Sr2ZnAsPO8 (R3m)

Sr2ZnAsPO8 was derived from Sr2CaP2O8 (R-3m; itself a constructed crystal) by replacing 50% of the P by As in an ordered pattern, then replacing Ca by Zn.

How was it computed?
The geometry is from r2SCAN (VASP, 520 eV cutoff) under symmetry constraints. Single-point runs followed with the hybrid HSE06 (VASP). Values from PBEsol (GPAW) follow a separate relaxation.

Computing times, on virtual CPUs of a shared Intel Xeon server
Method | k-points | One run
r2SCAN (VASP) | 6×6×6 | not given
PBEsol (GPAW) | 6×6×6 | 2.8 min on 6 CPUs
mBJ (VASP) | 6×6×6 | not given
HSE06 (VASP) | 4×4×4 | not given
HSE06+BSE (VASP) | 5×5×5 | not given
One run is the wall time to compute the 13-atom cell from scratch, at fixed geometry with those k-points, plus any analysis of its bands, orbitals and charges, which differs between methods. The time of a method with +BSE in its name includes its semilocal bands and screening, but not the run whose gap it borrows.

A machine-learned potential finds that this structure, once disturbed, distorts and gains at least 88 meV per atom. The formation energy's elemental references include orthorhombic P. Optical values are for the mean permittivity over polarisations, from direct transitions, broadened by 0.1 eV or more, and lack excitons, local fields and phonons. They have a k-mesh of their own (8×8×8), which can leave them a few per cent off. For HSE06 they come from the transitions of r2SCAN, all moved by the difference between the direct gaps, which can jump by a few tenths of an eV where that gap changes its k-point or its bands. The onset of absorption is not the band gap. In tests on known crystals, it was typically 23% too low in PBEsol and 8% too low in r2SCAN, but 9% too high with the hybrid HSE06.

What does the calculation predict?
Method | Band gap (eV) | Formation energy (eV/atom) | Volume per atom (Å³) | Onset of strong absorption (10 per μm), in eV
r2SCAN | 2.90 | −2.385 | 12.58 | 4.61
HSE06 | 4.07 | n/a | n/a | 5.58
PBEsol | 2.31 | −2.153 | 12.52 | 4.06

In r2SCAN the gap is indirect; the valence edge is mainly O p; the conduction edge is mainly Zn s. mBJ in the program VASP disagrees on the band gap, giving 5.11 eV. Excitons were added by the Bethe-Salpeter equation (HSE06+BSE, in VASP), on r2SCAN bands moved rigidly to the gap of HSE06. The equation's k-mesh and limited bands can put its refractive index 5% off, or 10% near the absorption edge. HSE06's gap is often 1 to 3 eV too narrow in a wide-gap crystal, and about 1 eV in a thin film, which puts the excitons too low by as much, and an index up to 15% too high. In HSE06+BSE, the mean refractive index at 589 nm is 1.89.

What is known of its stability?
At 0 K, the machine-learned potential MACE-MPA-0 finds it unstable, with imaginary vibration at the zone centre (down to 76i cm⁻¹).

Where are the atoms?
data_Sr2ZnAsPO8
_symmetry_space_group_name_H-M 'R3m'
_symmetry_Int_Tables_number 160
_cell_length_a 5.432
_cell_length_b 5.432
_cell_length_c 19.208
_cell_angle_alpha 90
_cell_angle_beta 90
_cell_angle_gamma 120
loop_
_atom_site_label
_atom_site_fract_x
_atom_site_fract_y
_atom_site_fract_z
O1 0 0 0.6869
O2 0 0 0.3197
O3 0.1771 0.3541 0.0925
O4 0.5052 0.0103 0.2407
As1 0 0 0.6023
P1 0 0 0.3982
Zn1 0 0 0.9939
Sr1 0 0 0.8007
Sr2 0 0 0.1987